Relaxed structures from a DFT study of Si on Mo's site in free-standing monolayer 2H-MoS2

They can include metastable forms and reference structures, such as a clean host or a free molecule. Learned potentials proposed many of the starting structures, and made any amorphous part.

A slab (Mo35S72Si, charge -1, net moment 1 μB), relaxed in rev-vdW-DF2:
108
Lattice="19.0201 0 0 -9.5101 16.4719 0 0 0 19" pbc="T T F"
S 7.788 15.475 7.781
S 9.502 1.829 7.945
S 12.671 1.833 7.919
S 15.877 1.876 7.915
S 11.098 4.578 7.94
S 14.275 4.588 7.941
S 6.335 7.313 7.946
S 9.515 7.319 7.94
S 12.688 7.324 7.943
S 4.736 10.045 7.923
S 1.569 10.055 7.942
S 7.924 10.052 7.923
S 11.113 10.064 7.946
S -0.02 12.806 7.942
S 3.134 12.79 7.907
S 6.297 12.757 7.862
S 9.56 12.792 7.92
S 4.676 15.535 7.857
S 1.557 15.551 7.925
S 3.173 1.834 8.028
S 6.334 1.829 7.98
S -1.564 4.592 7.968
S 1.59 4.563 7.992
S 4.751 4.573 7.98
S 7.922 4.573 7.954
S -3.163 7.327 7.952
S 0.003 7.315 7.97
S 3.163 7.313 7.958
S -4.749 10.071 7.952
S -1.591 10.065 7.953
S -6.332 12.826 7.976
S -3.182 12.819 7.972
S -4.777 15.568 7.993
S -1.6 15.556 7.959
S -0.012 1.73 8.176
S -8.065 15.606 8.183
Mo 4.734 13.713 9.445
Mo 7.903 13.674 9.388
Mo 6.292 16.447 9.365
Mo 7.934 2.746 9.526
Mo 11.098 2.742 9.5
Mo 14.261 2.739 9.486
Mo -3.163 5.505 9.523
Mo 3.172 5.508 9.548
Mo 6.346 5.497 9.527
Mo 9.515 5.491 9.51
Mo 12.685 5.492 9.507
Mo -4.752 8.238 9.517
Mo -1.585 8.242 9.526
Mo 1.586 8.242 9.526
Mo 4.751 8.238 9.512
Mo 7.925 8.234 9.502
Mo 11.101 8.234 9.509
Mo -6.324 10.98 9.526
Mo -3.168 10.979 9.527
Mo -0.004 10.981 9.515
Mo 3.16 10.976 9.494
Mo 6.32 10.97 9.477
Mo 9.505 10.971 9.494
Mo -1.583 13.725 9.526
Mo 1.576 13.72 9.494
Mo -3.162 16.465 9.547
Mo -0.002 16.468 9.512
Mo 3.155 16.462 9.477
Mo 3.229 0.019 9.613
Mo -1.626 2.815 9.569
Mo 1.64 2.803 9.615
Mo 4.774 2.757 9.565
Mo 0.008 5.499 9.555
Mo -4.753 13.731 9.556
Mo 11.104 13.655 9.574
Si 0.358 0.22 9.837
S 8.069 15.63 10.768
S 15.83 1.772 11.031
S 3.177 12.815 11.046
S 6.339 12.832 11.011
S 4.783 15.542 11.007
S 6.372 1.833 11.112
S 9.527 1.827 11.08
S 12.684 1.815 11.055
S -1.602 4.624 11.13
S 4.774 4.603 11.113
S 7.939 4.582 11.087
S 11.102 4.571 11.072
S 14.263 4.561 11.07
S -3.175 7.33 11.091
S 0.001 7.344 11.102
S 3.178 7.347 11.099
S 6.346 7.335 11.081
S 9.511 7.324 11.073
S 12.681 7.317 11.079
S -4.75 10.058 11.093
S -1.581 10.07 11.092
S 1.589 10.079 11.081
S 4.752 10.079 11.066
S 7.909 10.069 11.056
S 11.087 10.063 11.074
S -6.321 12.777 11.129
S -3.156 12.804 11.101
S 0.01 12.811 11.081
S 9.448 12.798 11.054
S -4.709 15.548 11.15
S 1.596 15.549 11.064
S -1.564 15.552 11.097
S -0.003 1.933 11.218
S 3.22 1.859 11.166
S 1.605 4.633 11.153
S -7.86 15.514 11.219

A slab (Mo35S72Si, charge -2), relaxed in rev-vdW-DF2:
108
Lattice="19.0201 0 0 -9.5101 16.4719 0 0 0 19" pbc="T T F"
S 3.18 1.836 7.937
S 6.345 1.824 7.936
S 9.51 1.826 7.933
S 12.676 1.824 7.936
S 15.841 1.836 7.938
S -1.586 4.602 7.918
S 1.586 4.601 7.918
S 4.752 4.583 7.936
S 7.924 4.575 7.935
S 11.097 4.575 7.935
S 14.269 4.583 7.936
S -3.166 7.331 7.929
S 0 7.331 7.934
S 3.166 7.331 7.929
S 6.336 7.323 7.933
S 9.51 7.323 7.935
S 12.684 7.323 7.933
S -4.744 10.064 7.929
S -1.581 10.068 7.929
S 1.581 10.068 7.929
S 4.744 10.064 7.929
S 7.917 10.065 7.936
S 11.104 10.066 7.936
S -6.318 12.798 7.918
S -3.162 12.807 7.934
S 0 12.807 7.929
S 3.161 12.806 7.934
S 6.318 12.798 7.918
S 9.51 12.8 7.937
S -4.732 15.545 7.917
S -1.578 15.549 7.929
S 1.578 15.549 7.929
S 4.732 15.545 7.917
S 0 1.797 8.018
S -7.954 15.573 8.017
S 7.954 15.574 8.017
Si 0.001 0.001 9.5
Mo 3.246 0.009 9.499
Mo 15.774 0.008 9.5
Mo 4.762 2.749 9.5
Mo 7.928 2.741 9.5
Mo 11.093 2.742 9.5
Mo 14.259 2.749 9.5
Mo 1.63 2.806 9.5
Mo 17.39 2.808 9.501
Mo -3.16 5.512 9.5
Mo 0 5.503 9.5
Mo 3.161 5.511 9.5
Mo 6.338 5.495 9.5
Mo 9.51 5.491 9.5
Mo 12.682 5.495 9.5
Mo -4.748 8.24 9.5
Mo -1.584 8.246 9.5
Mo 1.584 8.245 9.5
Mo 4.748 8.24 9.5
Mo 7.921 8.236 9.5
Mo 11.1 8.236 9.5
Mo -6.317 10.979 9.5
Mo -3.161 10.977 9.5
Mo 0 10.981 9.5
Mo 3.161 10.977 9.5
Mo 6.317 10.979 9.5
Mo 9.51 10.974 9.5
Mo -4.745 13.721 9.5
Mo -1.577 13.721 9.5
Mo 1.577 13.721 9.5
Mo 4.744 13.72 9.5
Mo 7.895 13.657 9.5
Mo 11.125 13.657 9.499
Mo -3.157 16.453 9.5
Mo 0 16.464 9.5
Mo 3.156 16.453 9.5
S 0 1.798 10.983
S -7.953 15.573 10.982
S 7.954 15.574 10.981
S 3.18 1.836 11.062
S 6.345 1.824 11.064
S 9.51 1.826 11.066
S 12.676 1.823 11.064
S 15.841 1.835 11.062
S -1.586 4.602 11.083
S 1.586 4.601 11.082
S 4.752 4.583 11.064
S 7.924 4.575 11.065
S 11.097 4.575 11.065
S 14.269 4.583 11.064
S -3.166 7.332 11.07
S 0 7.331 11.066
S 3.167 7.331 11.07
S 6.336 7.323 11.066
S 9.51 7.323 11.065
S 12.684 7.323 11.066
S -4.744 10.064 11.07
S -1.581 10.069 11.07
S 1.581 10.069 11.07
S 4.744 10.064 11.07
S 7.917 10.066 11.063
S 11.103 10.066 11.063
S -6.318 12.798 11.082
S -3.162 12.807 11.066
S 0 12.807 11.07
S 3.161 12.806 11.065
S 6.318 12.798 11.081
S 9.51 12.8 11.062
S -4.733 15.545 11.081
S -1.578 15.549 11.07
S 1.577 15.548 11.07
S 4.732 15.544 11.082
